Relaxed surfaces of WTi4Sc3N8 (C2/m)

Miller indices refer to the conventional cell with roughly a = 10.6 Å, b = 6.1 Å, c = 6.1 Å, beta = 125.2°. A slab's termination, or an adsorbate's site, needn't be the most stable one. Unless it was free, the lattice is the bulk crystal's, which may come from another functional.

A (11-1) slab (16 N, 6 Sc, 8 Ti and 2 W atoms), relaxed in RPBE with the first 16 atoms held:
32
Lattice="6.169 0 0 -0.0006 6.1903 0 0 0 21.5283" pbc="T T F"
N 3.111 6.173 9.635
N 6.146 6.175 9.65
Sc 1.544 1.556 9.672
Ti 4.628 1.556 9.672
N 3.11 3.129 9.694
N 6.145 3.13 9.708
Ti 1.544 4.652 9.672
Ti 4.628 4.652 9.672
N 4.639 4.618 11.82
Sc 0.004 0.018 11.857
Sc 3.088 0.018 11.857
N 1.536 1.608 11.894
N 4.639 1.605 11.857
Ti 0.003 3.113 11.857
W 3.088 3.113 11.857
N 1.537 4.621 11.856
N 1.512 1.443 7.394
N 4.627 4.712 7.412
N 4.62 1.479 7.451
Sc 3.089 3.104 7.516
Sc 6.158 3.097 7.509
N 1.534 4.703 7.453
Ti 3.093 6.176 7.636
W 6.146 6.175 7.678
Ti 1.548 1.564 13.901
Ti 4.59 1.66 13.876
Ti 1.592 4.581 13.876
N 0.04 3.094 14.039
Sc 4.651 4.702 14.044
N 0.054 0.075 14.071
N 3.057 0.073 14.074
N 3.071 3.102 14.121

A (11-1) slab (16 N, 6 Sc, 8 Ti and 2 W atoms), relaxed in RPBE with the first 16 atoms held:
32
Lattice="6.169 0 0 -0.0006 6.1903 0 0 0 21.5283" pbc="T T F"
N 1.512 1.443 6.144
N 4.62 1.479 6.201
N 1.534 4.703 6.203
N 4.627 4.712 6.162
Sc 3.089 3.104 6.266
Sc 6.158 3.097 6.259
Ti 3.093 6.176 6.386
W 6.146 6.175 6.428
Sc 1.544 1.556 8.422
Ti 4.628 1.556 8.422
N 3.11 3.129 8.444
Ti 1.544 4.652 8.422
Ti 4.628 4.652 8.422
N 3.111 6.173 8.385
N 6.146 6.175 8.4
N 6.145 3.13 8.458
N 1.52 1.587 10.65
N 4.621 1.595 10.616
Ti 6.123 3.121 10.571
N 1.529 4.598 10.616
N 4.627 4.6 10.632
Sc 3.094 6.171 10.581
Sc 6.156 6.188 10.586
W 3.07 3.086 10.748
Ti 4.571 1.639 12.642
Ti 1.588 4.571 12.64
Ti 1.546 1.562 12.652
N 0.04 0.06 12.824
N 3.046 0.057 12.818
N 0.033 3.08 12.776
Sc 4.644 4.689 12.83
N 3.061 3.088 12.964

A (11-1) slab (16 N, 6 Sc, 8 Ti and 2 W atoms), relaxed in RPBE with the first 16 atoms held:
32
Lattice="6.169 0 0 -0.0006 6.1903 0 0 0 21.5283" pbc="T T F"
N 0.054 0.075 6.207
N 3.057 0.073 6.204
N 0.04 3.094 6.24
N 3.071 3.102 6.157
Sc 4.651 4.702 6.234
Ti 1.548 1.564 6.377
Ti 4.59 1.66 6.402
Ti 1.592 4.581 6.403
Sc 0.004 0.018 8.422
Sc 3.088 0.018 8.422
N 1.536 1.608 8.385
N 4.639 1.605 8.421
Ti 0.003 3.113 8.422
W 3.088 3.113 8.422
N 1.537 4.621 8.422
N 4.639 4.618 8.458
N 6.157 0.001 10.57
Sc 1.56 1.601 10.58
Ti 4.679 1.551 10.631
N 3.12 3.143 10.632
N 6.15 3.133 10.63
Ti 4.643 4.641 10.601
Ti 1.488 4.677 10.637
N 3.108 6.181 10.658
Ti 3.094 0 12.638
W 6.161 6.186 12.575
N 4.626 1.491 12.829
Sc -0.001 3.103 12.804
Sc 3.098 3.118 12.775
N 1.545 4.712 12.834
N 1.523 1.451 12.882
N 4.638 4.732 12.865

A (11-1) slab with CO added as an adsorbate (1 C, 16 N, 1 O, 6 Sc, 8 Ti and 2 W atoms), relaxed in RPBE with the first 16 atoms held:
34
Lattice="6.169 0 0 -0.0006 6.1903 0 0 0 21.5283" pbc="T T F"
N 0.054 0.075 6.207
N 3.057 0.073 6.204
N 0.04 3.094 6.24
N 3.071 3.102 6.157
Sc 4.651 4.702 6.234
Ti 1.548 1.564 6.377
Ti 4.59 1.66 6.402
Ti 1.592 4.581 6.403
Sc 0.004 0.018 8.422
Sc 3.088 0.018 8.422
N 1.536 1.608 8.385
N 4.639 1.605 8.421
Ti 0.003 3.113 8.422
W 3.088 3.113 8.422
N 1.537 4.621 8.422
N 4.639 4.618 8.458
Sc 1.538 1.58 10.619
Ti 4.686 1.551 10.644
N 3.127 3.149 10.606
N 6.156 6.19 10.577
N 6.151 3.142 10.66
Ti 1.472 4.685 10.657
Ti 4.676 4.68 10.671
N 3.113 6.188 10.684
Ti 3.082 0.016 12.663
N 1.589 1.51 12.83
N 4.6 1.522 12.759
Sc 0.007 3.097 12.849
Sc 3.092 3.109 12.762
N 1.581 4.686 12.765
N 4.59 4.686 12.786
W 6.162 6.184 12.803
C 0 6.156 14.801
O 0.006 6.119 15.976
